Relaxed structures: P6/mmm ThNi2(10-11) on Pmc21 AlGaN2(100) [wurtzite (11-20)]

4 cells of ThNi2(10-11) on 3 of AlGaN2(100), with [11-2-3] along [010]; the film is strained by +1.5% and −2.4% in the plane and +0.9% along its normal. The learned potential PET-MAD placed the film on the substrate, for up to three pairs of terminations. DFT then relaxed up to 6 Å on each side of the interface, with the rest of the substrate held and the rest of the film rigid, and the same atoms of each slab alone.

The interface (36 Al, 36 Ga, 72 N, 40 Ni and 20 Th atoms), relaxed in r2SCAN+rVV10:
204
Lattice="0 5.4351 0 -15.2632 0 0 0 0 43.2" pbc="T T F"
N -12.029 1.844 6.784
N -6.941 1.844 6.784
N -1.853 1.844 6.784
N -14.574 3.591 6.784
N -9.486 3.591 6.784
N -4.398 3.591 6.784
Al -10.269 1.993 6.996
Al -5.181 1.993 6.996
Al -0.094 1.993 6.996
Al -12.814 3.441 6.999
Al -7.726 3.441 6.999
Al -2.639 3.441 6.999
Ga -12.71 0.9 8.3
Ga -7.622 0.9 8.3
Ga -2.534 0.9 8.3
Ga -15.253 4.534 8.302
Ga -10.166 4.534 8.302
Ga -5.078 4.534 8.302
N -14.666 0.937 8.352
N -9.578 0.937 8.352
N -4.49 0.937 8.352
N -12.123 4.497 8.354
N -7.035 4.497 8.354
N -1.947 4.497 8.354
Al -15.261 1.819 9.943
N -12.069 1.841 9.918
Al -10.173 1.819 9.943
N -6.981 1.841 9.918
Al -5.085 1.819 9.943
N -1.893 1.841 9.918
N -14.613 3.593 9.918
Al -12.718 3.615 9.944
N -9.526 3.593 9.918
Al -7.63 3.615 9.944
N -4.438 3.593 9.918
Al -2.542 3.615 9.944
N -14.675 0.94 11.496
Ga -12.716 0.913 11.492
N -9.587 0.94 11.496
Ga -7.629 0.913 11.492
N -4.5 0.94 11.496
Ga -2.541 0.913 11.492
Ga -15.26 4.521 11.492
N -12.131 4.494 11.496
Ga -10.172 4.521 11.492
N -7.043 4.494 11.496
Ga -5.084 4.521 11.492
N -1.956 4.494 11.496
Al -10.176 1.816 13.061
Al -5.088 1.816 13.061
Al 0 1.816 13.061
N -12.064 1.854 13.061
N -6.976 1.854 13.061
N -1.889 1.854 13.061
N -14.608 3.581 13.061
Al -12.72 3.619 13.061
N -9.52 3.581 13.061
Al -7.632 3.619 13.061
N -4.433 3.581 13.061
Al -2.544 3.619 13.061
N -14.683 0.944 14.632
Ga -12.722 0.915 14.632
N -9.595 0.944 14.632
Ga -7.634 0.915 14.632
N -4.507 0.944 14.632
Ga -2.546 0.915 14.632
N -12.139 4.491 14.632
Ga -10.178 4.52 14.632
N -7.051 4.491 14.632
Ga -5.09 4.52 14.632
N -1.963 4.491 14.632
Ga -0.002 4.52 14.632
Al -10.176 1.816 16.202
Al -5.088 1.816 16.202
Al 0 1.816 16.202
N -12.064 1.854 16.202
N -6.976 1.854 16.202
N -1.889 1.854 16.202
N -14.608 3.581 16.202
Al -12.72 3.619 16.202
N -9.52 3.581 16.202
Al -7.632 3.619 16.202
N -4.433 3.581 16.202
Al -2.544 3.619 16.202
N -14.683 0.944 17.773
Ga -12.722 0.915 17.773
N -9.595 0.944 17.773
Ga -7.634 0.915 17.773
N -4.507 0.944 17.773
Ga -2.546 0.915 17.773
N -12.139 4.491 17.773
Ga -10.178 4.52 17.773
N -7.051 4.491 17.773
Ga -5.09 4.52 17.773
N -1.963 4.491 17.773
Ga -0.002 4.52 17.773
Al -5.096 1.811 19.345
N -1.89 1.847 19.346
N -14.604 3.576 19.335
Al -12.714 3.609 19.331
N -4.437 3.573 19.317
Al -2.548 3.611 19.323
Al -15.261 1.81 19.355
N -12.072 1.839 19.358
Al -10.178 1.817 19.35
N -6.986 1.859 19.352
N -9.529 3.589 19.352
Al -7.641 3.629 19.356
N -14.679 0.935 20.938
Ga -12.717 0.899 20.946
Ga -7.645 0.948 20.943
N -4.51 0.918 20.907
Ga -2.553 0.908 20.919
N -9.601 0.953 20.922
N -12.129 4.484 20.884
Ga -10.17 4.529 20.934
N -7.065 4.522 20.926
Ga -5.117 4.518 20.858
N -1.947 4.501 20.861
Ga -0.003 4.52 20.886
N -4.408 3.517 22.337
Al -12.712 3.597 22.426
Al -2.541 3.622 22.404
N -12.072 1.834 22.535
Al -10.175 1.817 22.509
Al -5.09 1.766 22.5
Al -0.009 1.792 22.528
N -6.966 1.918 22.493
N -1.893 1.868 22.48
N -14.606 3.559 22.459
N -9.507 3.586 22.508
Al -7.614 3.691 22.547
Ga -4.939 4.343 23.931
N -12.117 4.492 23.926
Ga -0.095 4.493 23.949
N -2.016 4.578 23.908
N -9.569 0.933 24.028
N -14.699 0.948 24.133
N -4.526 0.89 24.09
Ga -7.564 1.107 24.139
Ga -2.555 1.052 24.135
Ga -10.147 4.458 24.123
N -6.97 4.615 24.102
Ga -12.691 0.899 24.202
Ni -0.6 1.933 25.504
Ni -4.565 2.467 25.511
Ni -8.172 3.838 25.486
Th -12.861 3.576 25.882
Ni -14.687 5.389 26
Th -2.201 4.025 26.159
Th -9.746 1.247 26.289
Ni -6.869 2.218 26.421
Th -5.848 5.268 26.373
Ni -2.676 1.322 26.613
Ni -10.195 3.978 26.659
Ni -12.79 1.215 26.816
Ni -14.976 4.048 28.008
Ni -11.249 2.583 28.332
Ni -3.425 5.361 28.428
Ni -7.392 1.155 28.483
Th -0.647 1.186 28.496
Th -4.648 2.447 28.721
Th -8.459 3.776 28.787
Th -12.345 5.08 28.952
Ni -13.471 2.392 29.054
Ni -1.806 3.791 29.236
Ni -9.595 1.132 29.291
Ni -5.643 5.142 29.277
Ni -14.055 0.933 30.905
Ni -2.608 2.292 30.905
Ni -6.424 3.651 30.905
Ni -10.239 5.009 30.905
Th -7.516 0.895 31.337
Th -11.332 2.254 31.337
Th -15.148 3.613 31.337
Th -3.7 4.972 31.337
Ni -0.974 0.857 31.772
Ni -4.79 2.216 31.772
Ni -8.606 3.575 31.772
Ni -12.422 4.934 31.772
Ni -5.492 0.764 33.476
Ni -9.308 2.123 33.476
Ni -13.124 3.481 33.476
Ni -1.676 4.84 33.476
Th -14.193 0.754 33.838
Th -2.746 2.113 33.838
Th -6.561 3.472 33.838
Th -10.377 4.831 33.838
Ni -7.657 0.748 34.471
Ni -11.473 2.107 34.471
Ni -0.025 3.466 34.471
Ni -3.841 4.825 34.471
Ni -12.215 0.513 36.055
Ni -0.768 1.872 36.055
Ni -4.583 3.231 36.055
Ni -8.399 4.589 36.055
Th -5.687 0.399 36.433
Th -9.503 1.757 36.433
Th -13.319 3.116 36.433
Th -1.871 4.475 36.433
Ni -14.502 0.156 36.491
Ni -3.054 1.514 36.491
Ni -6.87 2.873 36.491
Ni -10.686 4.232 36.491

The strained slab of P6/mmm ThNi2(10-11) alone (40 Ni and 20 Th atoms), relaxed in r2SCAN+rVV10:
60
Lattice="0 5.4351 0 -15.2632 0 0 0 0 24" pbc="T T F"
Ni -11.985 0.304 6.846
Ni -0.538 1.663 6.846
Ni -4.353 3.025 6.849
Ni -8.171 4.382 6.847
Th -5.578 0.025 6.87
Th -9.395 1.383 6.87
Th -13.209 2.741 6.871
Th -1.762 4.1 6.87
Ni -2.845 1.251 7.258
Ni -6.661 2.611 7.257
Ni -10.478 3.966 7.258
Ni -14.293 5.326 7.258
Ni -7.449 0.988 8.832
Ni -11.265 2.345 8.836
Ni -15.081 3.705 8.835
Ni -3.635 5.062 8.832
Th -0.877 1.044 9.445
Th -4.693 2.402 9.446
Th -8.508 3.761 9.445
Th -12.324 5.12 9.446
Ni -9.588 1.033 9.879
Ni -13.406 2.393 9.878
Ni -1.959 3.751 9.878
Ni -5.774 5.11 9.878
Ni -14.112 0.927 11.582
Ni -2.665 2.286 11.582
Ni -6.481 3.645 11.582
Ni -10.296 5.004 11.582
Th -7.573 0.89 12.014
Th -11.389 2.249 12.014
Th -15.205 3.608 12.014
Th -3.757 4.966 12.014
Ni -1.031 0.852 12.449
Ni -4.847 2.211 12.449
Ni -8.663 3.569 12.449
Ni -12.479 4.928 12.449
Ni -5.549 0.758 14.153
Ni -9.365 2.117 14.153
Ni -13.181 3.476 14.153
Ni -1.733 4.835 14.153
Th -14.25 0.749 14.515
Th -2.803 2.108 14.515
Th -6.619 3.466 14.515
Th -10.434 4.825 14.515
Ni -7.714 0.743 15.148
Ni -11.53 2.102 15.148
Ni -0.082 3.46 15.148
Ni -3.898 4.819 15.148
Ni -12.272 0.508 16.732
Ni -0.825 1.866 16.732
Ni -4.641 3.225 16.732
Ni -8.456 4.584 16.732
Th -5.744 0.393 17.11
Th -9.56 1.752 17.11
Th -13.376 3.111 17.11
Th -1.928 4.47 17.11
Ni -14.559 0.15 17.168
Ni -3.111 1.509 17.168
Ni -6.927 2.868 17.168
Ni -10.743 4.227 17.168

The interface (36 Al, 36 Ga, 72 N, 40 Ni and 20 Th atoms), relaxed in r2SCAN+rVV10:
204
Lattice="0 5.4351 0 -15.2632 0 0 0 0 43.2" pbc="T T F"
N -14.648 0.947 6.785
N -9.56 0.947 6.785
N -4.472 0.947 6.785
N -12.105 4.485 6.785
N -7.017 4.485 6.785
N -1.93 4.485 6.785
Ga -12.839 0.736 6.965
Ga -7.752 0.736 6.965
Ga -2.664 0.736 6.965
Ga -10.296 4.695 6.965
Ga -5.208 4.695 6.965
Ga -0.12 4.695 6.965
Al -15.259 1.836 8.293
N -12.06 1.845 8.318
Al -10.171 1.836 8.293
N -6.972 1.845 8.318
Al -5.084 1.836 8.293
N -1.884 1.845 8.318
N -14.607 3.588 8.319
Al -12.718 3.597 8.292
N -9.519 3.588 8.319
Al -7.631 3.597 8.292
N -4.431 3.588 8.319
Al -2.543 3.597 8.292
Ga -12.723 0.906 9.918
Ga -7.635 0.906 9.918
Ga -2.547 0.906 9.918
N -14.685 0.953 9.895
N -9.597 0.953 9.895
N -4.509 0.953 9.895
N -12.142 4.481 9.894
Ga -10.18 4.528 9.919
N -7.054 4.481 9.894
Ga -5.092 4.528 9.919
N -1.966 4.481 9.894
Ga -0.004 4.528 9.919
N -12.069 1.85 11.468
Al -10.177 1.818 11.469
N -6.981 1.85 11.468
Al -5.09 1.818 11.469
N -1.894 1.85 11.468
Al -0.002 1.818 11.469
N -14.614 3.585 11.468
Al -12.722 3.617 11.469
N -9.526 3.585 11.468
Al -7.634 3.617 11.469
N -4.438 3.585 11.468
Al -2.546 3.617 11.469
N -14.683 0.944 13.037
Ga -12.722 0.915 13.037
N -9.595 0.944 13.037
Ga -7.634 0.915 13.037
N -4.507 0.944 13.037
Ga -2.546 0.915 13.037
N -12.139 4.491 13.037
Ga -10.178 4.52 13.037
N -7.051 4.491 13.037
Ga -5.09 4.52 13.037
N -1.963 4.491 13.037
Ga -0.002 4.52 13.037
Al -10.176 1.816 14.608
Al -5.088 1.816 14.608
Al 0 1.816 14.608
N -12.064 1.854 14.608
N -6.976 1.854 14.608
N -1.889 1.854 14.608
N -14.608 3.581 14.608
Al -12.72 3.619 14.608
N -9.52 3.581 14.608
Al -7.632 3.619 14.608
N -4.433 3.581 14.608
Al -2.544 3.619 14.608
N -14.683 0.944 16.179
Ga -12.722 0.915 16.179
N -9.595 0.944 16.179
Ga -7.634 0.915 16.179
N -4.507 0.944 16.179
Ga -2.546 0.915 16.179
N -12.139 4.491 16.179
Ga -10.178 4.52 16.179
N -7.051 4.491 16.179
Ga -5.09 4.52 16.179
N -1.963 4.491 16.179
Ga -0.002 4.52 16.179
Al -10.176 1.816 17.749
Al -5.088 1.816 17.749
Al 0 1.816 17.749
N -12.064 1.854 17.749
N -6.976 1.854 17.749
N -1.889 1.854 17.749
N -14.608 3.581 17.749
Al -12.72 3.619 17.749
N -9.52 3.581 17.749
Al -7.632 3.619 17.749
N -4.433 3.581 17.749
Al -2.544 3.619 17.749
Ga -12.715 0.907 19.317
N -9.595 0.941 19.324
Ga -7.636 0.92 19.328
N -4.502 0.931 19.293
Ga -2.545 0.915 19.312
N -14.672 0.952 19.325
N -12.13 4.486 19.315
Ga -10.17 4.517 19.321
N -7.048 4.499 19.319
Ga -5.09 4.516 19.32
N -1.959 4.497 19.319
Ga -0.002 4.531 19.318
Al -5.097 1.806 20.839
Al -15.256 1.849 20.885
N -12.065 1.824 20.906
Al -10.166 1.812 20.902
N -6.984 1.86 20.905
N -1.877 1.859 20.87
N -14.608 3.619 20.903
Al -12.716 3.596 20.865
N -9.518 3.581 20.888
Al -7.628 3.631 20.892
N -4.436 3.564 20.887
Al -2.547 3.617 20.886
N -4.47 0.879 22.336
Ga -2.525 0.918 22.434
N -12.11 4.439 22.441
N -7.033 4.533 22.449
Ga -12.719 0.847 22.469
N -9.584 0.931 22.478
N -14.669 1.002 22.48
Ga -7.622 0.951 22.521
Ga -10.15 4.508 22.476
Ga -5.084 4.47 22.492
N -1.971 4.505 22.456
Ga -0.024 4.591 22.472
Al -5.015 1.686 23.879
Al -12.734 3.432 23.881
N -1.874 1.885 23.972
Al -15.261 1.966 24.008
N -9.495 3.563 24.009
Al -2.574 3.648 24.048
N -14.568 3.742 24.043
Al -7.591 3.686 24.02
N -12.087 1.694 24.088
Al -10.185 1.776 24.066
N -6.911 1.912 24.088
N -4.452 3.51 24.087
Ni -8.179 1.218 25.515
Ni -4.559 5.146 25.466
Ni -0.577 4.108 25.576
Ni -12.086 2.683 26.025
Th -13.37 0.023 26.161
Th -2.148 1.132 26.178
Th -9.686 4.02 26.297
Ni -6.903 4.888 26.302
Ni -14.563 2.352 26.489
Th -5.871 2.53 26.452
Ni -10.271 1.218 26.578
Ni -2.735 3.925 26.582
Ni -11.41 0.047 28.335
Ni -15.22 1.124 28.364
Ni -3.689 2.661 28.367
Ni -7.57 3.978 28.463
Th -1.004 3.815 28.701
Th -4.854 5.183 28.737
Th -8.663 1.141 28.772
Th -12.519 2.535 28.783
Ni -13.571 5.142 29.23
Ni -2.139 1.084 29.259
Ni -5.901 2.446 29.316
Ni -9.808 3.914 29.323
Ni -6.698 0.961 30.931
Ni -10.513 2.32 30.931
Ni -14.329 3.678 30.931
Ni -2.882 5.037 30.931
Th -0.159 0.924 31.363
Th -3.974 2.282 31.363
Th -7.79 3.641 31.363
Th -11.606 5 31.363
Ni -8.88 0.885 31.798
Ni -12.696 2.244 31.798
Ni -1.248 3.603 31.798
Ni -5.064 4.962 31.798
Ni -13.398 0.792 33.502
Ni -1.95 2.151 33.502
Ni -5.766 3.51 33.502
Ni -9.582 4.868 33.502
Th -6.835 0.782 33.864
Th -10.651 2.141 33.864
Th -14.467 3.5 33.864
Th -3.02 4.859 33.864
Ni -0.299 0.776 34.497
Ni -4.115 2.135 34.497
Ni -7.931 3.494 34.497
Ni -11.746 4.853 34.497
Ni -4.857 0.541 36.081
Ni -8.673 1.9 36.081
Ni -12.489 3.259 36.081
Ni -1.042 4.617 36.081
Ni -7.144 0.184 36.517
Th -13.593 0.427 36.459
Ni -10.96 1.543 36.517
Th -2.145 1.786 36.459
Ni -14.776 2.901 36.517
Th -5.961 3.144 36.459
Ni -3.328 4.26 36.517
Th -9.777 4.503 36.459
